Relaxed point defects in BaLa2BeO5 (P21/c)

Each is one defect in a periodic cell, named by the atoms that it adds and removes. Nearby atoms may have rearranged, and its site needn't be the most stable one. Unless it was free, the lattice is the bulk crystal's, which may come from another functional.

N in place of one O atom (Ba8Be8La16NO39, charge -1), loosely relaxed in r2SCAN:
72
Lattice="7.5071 -6.8193 -0.0083 -7.5071 -6.8193 0.0083 0.1076 -6.8193 -9.9061" pbc="T T T"
O 2.138 -16.894 -9.792
O 2.21 -10.138 -9.797
La -1.848 -13.006 -9.678
La 5.709 -13.022 -9.698
O 0.584 -19.098 -9.266
N -4.069 -12.391 -9.253
O 3.407 -12.417 -9.256
O 0.651 -12.318 -9.284
Be 2.058 -11.554 -8.95
Be -5.468 -11.534 -8.939
Ba -0.073 -16.49 -8.195
La -3.485 -9.712 -8.183
Ba -0.039 -9.657 -8.211
La 4.018 -9.666 -8.169
O 2.204 -14.771 -7.761
O 2.192 -7.989 -7.713
O -1.992 -14.55 -7.572
O -1.979 -7.721 -7.592
O 2.163 -11.131 -7.266
O -5.401 -11.083 -7.222
O 5.449 -11.357 -7.09
O -1.997 -11.342 -7.068
La -3.866 -13.061 -6.732
Ba 0.221 -13.079 -6.67
La 3.652 -13.089 -6.703
Ba 0.219 -6.248 -6.654
Be -1.889 -14.952 -5.895
Be -1.884 -8.145 -5.916
O -0.469 -15.729 -5.56
O -3.235 -8.997 -5.598
O 4.274 -8.992 -5.568
O -0.464 -8.905 -5.57
La -5.543 -9.606 -5.177
La 1.963 -9.599 -5.186
O -2.013 -13.527 -5.058
O -2.019 -6.719 -5.066
O 2.129 -13.757 -4.853
O 2.115 -6.933 -4.84
La -1.862 -10.866 -4.73
La 5.634 -10.859 -4.71
O 0.574 -11.557 -4.346
O -4.168 -11.472 -4.308
O 3.337 -11.475 -4.332
O 0.569 -4.738 -4.321
Be 1.993 -12.328 -4.01
Be 1.992 -5.51 -3.998
Ba -0.101 -14.21 -3.235
La -3.539 -7.394 -3.218
Ba -0.112 -7.382 -3.24
La 3.961 -7.394 -3.235
O -5.342 -9.112 -2.82
O 2.145 -9.106 -2.822
O -2.033 -9.351 -2.653
O 5.472 -9.334 -2.649
O 2.089 -12.747 -2.341
O 2.101 -5.928 -2.316
O -2.101 -12.514 -2.154
O -2.097 -5.672 -2.188
La -3.908 -10.795 -1.74
Ba 0.169 -10.791 -1.714
La 3.593 -10.822 -1.702
Ba 0.178 -3.965 -1.696
Be -1.93 -8.928 -0.968
Be 5.576 -8.908 -0.974
O -3.278 -8.087 -0.677
O 4.212 -8.071 -0.66
O -0.51 -8.173 -0.64
O -0.529 -1.296 -0.628
La 1.909 -7.461 -0.222
La -5.53 -7.366 -0.177
O -2.079 -10.352 -0.113
O -2.034 -3.501 -0.119

N in place of one O atom (Ba8Be8La16NO39, charge +1), loosely relaxed in r2SCAN:
72
Lattice="7.5071 -6.8193 -0.0083 -7.5071 -6.8193 0.0083 0.1076 -6.8193 -9.9061" pbc="T T T"
O 2.481 -17.493 -9.786
O 2.186 -10.073 -9.799
La 5.682 -13.017 -9.67
La -1.78 -12.949 -9.679
N -4.218 -12.011 -9.477
O 3.377 -12.372 -9.274
O 0.632 -12.279 -9.296
O 0.503 -19.173 -9.187
Be 2.047 -11.49 -8.944
Be -5.661 -11.725 -8.678
Ba -0.106 -16.459 -8.173
La -3.436 -9.709 -8.177
Ba -0.034 -9.622 -8.197
La 4.007 -9.611 -8.177
O 2.201 -14.868 -7.881
O 2.269 -7.82 -7.848
O -1.995 -14.501 -7.584
O -2.007 -7.727 -7.588
O 2.142 -11.085 -7.277
O -5.465 -11.186 -7.189
O -2.022 -11.37 -7.08
O 5.441 -11.363 -7.101
Ba 0.217 -13.073 -6.681
La 3.639 -13.068 -6.708
La -3.843 -13.066 -6.606
Ba 0.185 -6.317 -6.591
Be -1.89 -14.944 -5.907
Be -1.908 -8.153 -5.91
O -0.479 -15.731 -5.592
O -3.242 -9.02 -5.594
O 4.258 -8.97 -5.608
O -0.477 -8.915 -5.565
La -5.548 -9.621 -5.17
La 1.963 -9.616 -5.141
O -2.051 -6.725 -5.071
O -2.015 -13.528 -5.046
O 2.129 -13.764 -4.895
La 5.666 -10.849 -4.793
O 2.14 -6.954 -4.815
La -1.846 -10.85 -4.704
O 0.576 -11.558 -4.34
O -4.161 -11.484 -4.323
O 3.346 -11.484 -4.347
O 0.58 -4.739 -4.326
Be 1.99 -12.352 -4.022
Be 1.997 -5.511 -3.987
Ba -0.116 -14.204 -3.27
La -3.537 -7.409 -3.231
Ba -0.11 -7.391 -3.222
La 3.976 -7.394 -3.194
O -5.33 -9.089 -2.801
O 2.128 -9.136 -2.756
O 5.488 -9.319 -2.666
O -2.037 -9.319 -2.608
O 2.086 -12.77 -2.371
O 2.112 -5.915 -2.31
O -2.042 -5.705 -2.155
O -2.096 -12.501 -2.134
La 3.71 -10.843 -1.883
La -3.891 -10.788 -1.726
Ba 0.174 -10.828 -1.703
Ba 0.191 -3.946 -1.732
Be 5.582 -8.912 -0.964
Be -1.927 -8.886 -0.924
O -0.485 -8.139 -0.583
O 4.203 -8.09 -0.628
O -3.273 -7.986 -0.593
O -0.517 -1.288 -0.637
La -5.624 -7.437 -0.3
La 1.917 -7.334 -0.245
O -2.08 -10.31 -0.095
O -1.995 -3.509 -0.123

N in place of one O atom (Ba8Be8La16NO39, charge +3), loosely relaxed in r2SCAN:
72
Lattice="7.5071 -6.8193 -0.0083 -7.5071 -6.8193 0.0083 0.1076 -6.8193 -9.9061" pbc="T T T"
O 2.328 -17.284 -9.833
O 2.158 -10.049 -9.82
La 5.671 -13.042 -9.656
La -1.64 -12.929 -9.55
O 0.551 -19.219 -9.321
O 0.652 -12.265 -9.275
O 3.391 -12.341 -9.294
N -4.218 -13.479 -9.023
Be 2.061 -11.459 -8.958
Be -5.63 -11.647 -8.907
Ba -0.04 -16.468 -8.162
Ba -0.118 -9.665 -8.183
La -3.534 -9.635 -8.169
La 4.068 -9.624 -8.159
O -4.992 -14.352 -8.104
O 2.203 -14.8 -7.829
O -2.014 -7.711 -7.584
O -1.856 -14.525 -7.531
O -5.309 -11.273 -7.356
O 2.164 -11.007 -7.292
O -2.013 -11.354 -7.125
O 5.489 -11.347 -7.128
La 3.659 -13.032 -6.719
Ba 0.228 -6.252 -6.658
Ba 0.275 -13.056 -6.638
La -3.721 -13.016 -6.503
Be -1.828 -14.961 -5.919
Be -1.89 -8.113 -5.92
O 4.277 -8.962 -5.635
O -0.462 -8.897 -5.579
O -0.438 -15.759 -5.544
O -3.218 -8.985 -5.548
La -5.516 -9.597 -5.125
La 1.979 -9.64 -5.113
O -2.02 -6.678 -5.08
O -1.953 -13.531 -5.014
O 2.126 -13.769 -4.878
O 2.138 -6.958 -4.851
La 5.669 -10.845 -4.789
La -1.82 -10.801 -4.722
O 0.581 -11.553 -4.338
O -4.14 -11.474 -4.315
O 3.353 -11.507 -4.336
O 0.603 -4.731 -4.347
Be 1.983 -12.359 -4.022
Be 2.007 -5.517 -4.012
Ba -0.19 -14.207 -3.328
Ba -0.091 -7.379 -3.251
La -3.519 -7.331 -3.291
La 3.95 -7.415 -3.18
O 2.144 -9.13 -2.788
O -5.335 -9.055 -2.742
O 5.422 -9.371 -2.639
O -2.085 -9.212 -2.515
O 2.074 -12.78 -2.366
O 2.103 -5.928 -2.325
O -2.11 -12.492 -2.101
O -2.109 -5.783 -2.043
La 3.631 -10.844 -1.824
Ba 0.13 -4.004 -1.752
Ba 0.233 -10.883 -1.727
La -3.911 -10.836 -1.729
Be -1.684 -9.003 -0.998
Be 5.484 -8.975 -0.951
O -0.487 -8.104 -0.575
O 4.157 -8.105 -0.613
La -5.912 -7.635 -0.602
O -0.651 -1.401 -0.623
La 1.927 -7.365 -0.251
O -2.114 -10.186 -0.094
O -2.132 -3.603 -0.079
O -3.601 -7.592 -0.008

N in place of one O atom (Ba8Be8La16NO39, atomic moments summing to 0.7 μB), loosely relaxed in r2SCAN:
72
Lattice="7.5071 -6.8193 -0.0083 -7.5071 -6.8193 0.0083 0.1076 -6.8193 -9.9061" pbc="T T T"
O 2.205 -16.977 -9.779
O 2.184 -10.113 -9.803
La -1.754 -13.024 -9.703
La 5.699 -13.014 -9.688
O 0.575 -19.135 -9.27
N -4.095 -12.376 -9.296
O 3.396 -12.395 -9.273
O 0.646 -12.313 -9.291
Be 2.053 -11.533 -8.954
Be -5.528 -11.565 -8.909
Ba -0.07 -16.485 -8.191
La -3.491 -9.664 -8.154
Ba -0.06 -9.662 -8.197
La 4.019 -9.633 -8.181
O 2.209 -14.767 -7.775
O 2.225 -7.908 -7.806
O -1.981 -14.527 -7.582
O -1.997 -7.717 -7.586
O 2.154 -11.106 -7.276
O -5.401 -11.114 -7.234
O 5.451 -11.352 -7.101
O -2.033 -11.336 -7.064
La -3.846 -13.052 -6.678
Ba 0.22 -13.073 -6.66
La 3.647 -13.061 -6.695
Ba 0.218 -6.263 -6.657
Be -1.888 -14.95 -5.905
Be -1.891 -8.132 -5.907
O -0.471 -15.728 -5.568
O -3.24 -8.986 -5.579
O 4.268 -8.985 -5.591
O -0.468 -8.901 -5.572
La -5.548 -9.607 -5.161
La 1.962 -9.611 -5.171
O -2.017 -13.527 -5.056
O -2.023 -6.707 -5.065
O 2.123 -13.756 -4.857
O 2.127 -6.936 -4.841
La 5.647 -10.858 -4.741
La -1.858 -10.848 -4.72
O 0.573 -11.554 -4.34
O -4.168 -11.471 -4.307
O 3.337 -11.477 -4.327
O 0.575 -4.736 -4.325
Be 1.987 -12.336 -4.008
Be 1.993 -5.512 -3.996
Ba -0.121 -14.202 -3.255
La -3.537 -7.393 -3.216
Ba -0.108 -7.385 -3.245
La 3.965 -7.394 -3.223
O -5.357 -9.098 -2.789
O 2.153 -9.11 -2.809
O -2.044 -9.339 -2.632
O 5.46 -9.34 -2.64
O 2.081 -12.758 -2.339
O 2.101 -5.933 -2.313
O -2.076 -5.69 -2.168
O -2.099 -12.514 -2.144
La 3.601 -10.83 -1.753
La -3.907 -10.806 -1.732
Ba 0.172 -10.794 -1.702
Ba 0.169 -3.965 -1.716
Be -1.939 -8.925 -0.954
Be 5.561 -8.926 -0.965
O -0.507 -8.163 -0.625
O -3.285 -8.064 -0.63
O 4.216 -8.068 -0.64
O -0.523 -1.331 -0.624
La -5.608 -7.454 -0.26
La 1.927 -7.444 -0.227
O -2.078 -10.345 -0.107
O -2.076 -3.534 -0.101

N in place of one O atom (Ba8Be8La16NO39, charge +2, atomic moments summing to 0.7 μB), loosely relaxed in r2SCAN:
72
Lattice="7.5071 -6.8193 -0.0083 -7.5071 -6.8193 0.0083 0.1076 -6.8193 -9.9061" pbc="T T T"
O 2.508 -17.574 -9.814
O 2.171 -10.063 -9.797
La -1.736 -12.98 -9.688
La 5.681 -13.003 -9.656
N -4.312 -11.983 -9.604
O 3.377 -12.354 -9.276
O 0.632 -12.278 -9.289
O 0.501 -19.177 -9.188
Be 2.049 -11.482 -8.936
Be -5.701 -11.75 -8.646
Ba -0.101 -16.452 -8.166
Ba -0.049 -9.653 -8.188
La 4.009 -9.602 -8.171
La -3.423 -9.603 -8.115
O 2.205 -14.876 -7.886
O 2.276 -7.795 -7.878
O -1.973 -14.509 -7.585
O -2.009 -7.712 -7.578
O 2.141 -11.077 -7.273
O -5.416 -11.198 -7.218
O -2.099 -11.38 -7.137
O 5.452 -11.357 -7.099
Ba 0.214 -13.071 -6.672
La 3.646 -13.033 -6.691
La -3.832 -13.093 -6.579
Ba 0.188 -6.33 -6.597
Be -1.874 -14.947 -5.906
Be -1.906 -8.138 -5.891
O -0.466 -15.734 -5.586
O -3.24 -9.011 -5.595
O 4.267 -8.963 -5.609
O -0.484 -8.92 -5.569
La -5.536 -9.617 -5.147
La 1.959 -9.608 -5.143
O -2.043 -6.716 -5.064
O -2 -13.525 -5.043
O 2.129 -13.763 -4.888
La 5.691 -10.849 -4.811
O 2.139 -6.955 -4.813
La -1.857 -10.851 -4.717
O 3.351 -11.483 -4.364
O 0.581 -11.557 -4.333
O -4.158 -11.483 -4.313
O 0.588 -4.734 -4.341
Be 1.994 -12.353 -4.017
Be 1.997 -5.51 -3.984
Ba -0.114 -14.197 -3.262
La -3.535 -7.403 -3.22
Ba -0.105 -7.4 -3.222
La 3.978 -7.382 -3.193
O -5.345 -9.082 -2.775
O 2.144 -9.136 -2.754
O 5.49 -9.307 -2.661
O -2.035 -9.329 -2.611
O 2.105 -12.765 -2.348
O 2.107 -5.912 -2.309
O -2.093 -12.503 -2.123
O -2.029 -5.708 -2.15
La 3.744 -10.82 -1.954
La -3.891 -10.791 -1.727
Ba 0.18 -10.831 -1.711
Ba 0.174 -3.952 -1.739
Be -1.932 -8.894 -0.929
Be 5.569 -8.921 -0.942
O -0.492 -8.131 -0.579
O 4.197 -8.091 -0.602
O -3.276 -7.981 -0.591
O -0.526 -1.32 -0.617
La -5.663 -7.547 -0.321
La 1.917 -7.307 -0.256
O -2.075 -10.306 -0.091
O -2.048 -3.53 -0.107

One Be vacancy (Ba8Be7La16O40, net moment 1.9 μB), relaxed in r2SCAN:
71
Lattice="7.5071 -6.8193 -0.0083 -7.5071 -6.8193 0.0083 0.1076 20.458 -9.9061" pbc="T T T"
O 2.175 10.339 -9.798
O 2.171 17.145 -9.791
La -1.789 14.264 -9.7
La 5.704 14.263 -9.682
O 0.628 8.149 -9.284
O -4.11 14.889 -9.264
O 3.411 14.891 -9.18
O 0.621 14.964 -9.244
Be 2.043 8.922 -8.951
Be 2.038 15.731 -8.922
Ba -0.057 3.975 -8.209
La -3.484 10.791 -8.183
Ba -0.064 10.795 -8.204
La 4.03 10.801 -8.166
O 2.191 5.688 -7.78
O 2.214 12.492 -7.71
O -1.985 5.911 -7.562
O -1.978 12.755 -7.611
O 2.14 9.334 -7.276
O -5.378 9.349 -7.24
O -2.037 9.103 -7.117
O 5.488 9.119 -7.103
Ba 0.228 0.546 -6.653
La -3.858 7.387 -6.666
Ba 0.206 7.41 -6.666
La 3.673 7.409 -6.724
Be -1.882 5.5 -5.894
Be 5.628 5.525 -5.946
O -3.23 4.616 -5.554
O -0.461 4.729 -5.558
O 4.27 4.66 -5.645
O 7.039 4.763 -5.617
La 1.951 3.999 -5.19
O -2.01 0.108 -5.078
La -5.587 3.937 -5.147
O -2.015 6.915 -5.055
O 2.159 6.571 -5.005
O 2.114 -0.125 -4.826
La -1.808 2.795 -4.72
La 5.618 2.832 -4.738
O -4.066 2.055 -4.365
O -7.184 2.208 -4.402
O 0.564 2.073 -4.325
O 3.312 2.165 -4.318
Be 1.982 1.281 -3.974
Ba -0.147 -0.578 -3.251
Ba 0.005 6.422 -3.28
La 3.99 -0.6 -3.228
La -3.631 -0.455 -3.221
O -5.368 -2.262 -2.824
O 2.15 -2.347 -2.827
O 5.48 -2.51 -2.652
O -2.055 -2.479 -2.629
O 2.084 0.888 -2.316
O -2.097 -5.676 -2.156
O -2.076 1.139 -2.142
O 2.186 -6.002 -2.023
La -3.903 -3.957 -1.741
Ba 0.178 -3.979 -1.719
La 3.582 -4.01 -1.732
Ba 0.166 2.875 -1.713
Be -1.935 -8.91 -0.986
Be -1.934 -2.088 -0.968
O -3.292 -8.06 -0.654
O -0.523 -8.128 -0.642
O 4.231 -8.065 -0.602
O -0.509 -1.322 -0.626
La 1.909 -7.457 -0.182
La -5.601 -7.427 -0.233
O -2.066 -10.333 -0.12
O -2.051 -3.524 -0.119

One La vacancy (Ba8Be8La15O40, net moment 1 μB), relaxed in r2SCAN:
71
Lattice="7.5071 -6.8193 -0.0083 -7.5071 -6.8193 0.0083 0.1076 20.458 -9.9061" pbc="T T T"
O 2.168 10.354 -9.822
O 2.14 17.204 -9.83
La -1.801 14.237 -9.703
La 5.772 14.215 -9.661
O -4.105 14.864 -9.389
O 0.634 8.12 -9.31
O 0.636 14.98 -9.296
O 3.436 14.976 -9.321
Be 2.061 8.919 -8.997
Be 2.039 15.77 -8.962
Ba -0.087 3.988 -8.211
La -3.45 10.819 -8.135
Ba 0.073 10.816 -7.97
La 3.942 10.815 -8.006
O 2.253 12.628 -7.899
O 2.173 5.721 -7.757
O -1.91 5.974 -7.593
O -2.011 12.771 -7.611
O 2.206 9.238 -7.396
O -5.361 9.352 -7.287
O -2.059 9.131 -7.083
O 5.505 9.12 -7.088
La 3.655 7.398 -6.794
Ba 0.234 0.543 -6.676
La -3.849 7.409 -6.715
Ba 0.255 7.48 -6.601
Be -1.818 5.539 -5.929
Be 5.532 5.564 -5.912
O -3.075 4.62 -5.597
O -0.382 4.793 -5.561
O 4.15 4.764 -5.615
O 6.84 4.774 -5.568
La 1.95 3.997 -5.186
O -2.028 6.94 -5.063
O -2.074 0.207 -5.048
O 2.175 0 -4.879
O 2.305 7.164 -4.843
La 5.645 2.833 -4.714
La -1.803 2.859 -4.735
O 0.553 2.105 -4.333
O 3.314 2.241 -4.239
O 0.266 -4.904 -4.125
Be 1.99 1.32 -3.975
Be -5.752 1.501 -3.896
O -4.714 2.965 -3.933
Ba -0.071 -0.699 -3.438
La 3.978 -0.624 -3.373
O 2.27 -2.786 -3.295
La -3.56 -0.556 -3.214
Ba -0.122 6.259 -3.216
O -5.395 -2.172 -2.83
O -2.064 -2.519 -2.635
O 5.507 -2.527 -2.631
O 2.142 -5.77 -2.329
O 2.063 0.775 -2.35
O -2.15 1.186 -2.179
O -2.163 -5.746 -2.123
La -3.914 -4.005 -1.703
Ba 0.093 -4.001 -1.664
Ba 0.176 2.829 -1.682
La 3.727 -4.016 -1.506
Be -1.956 -2.088 -0.979
Be -1.888 -8.91 -0.941
O -3.323 -8.168 -0.661
O 4.239 -8.006 -0.67
O -0.502 -1.331 -0.693
O -0.516 -8.096 -0.62
La 1.923 -7.441 -0.254
La -5.61 -7.413 -0.187
O -2.095 -3.496 -0.105
O -1.939 -10.327 -0.046
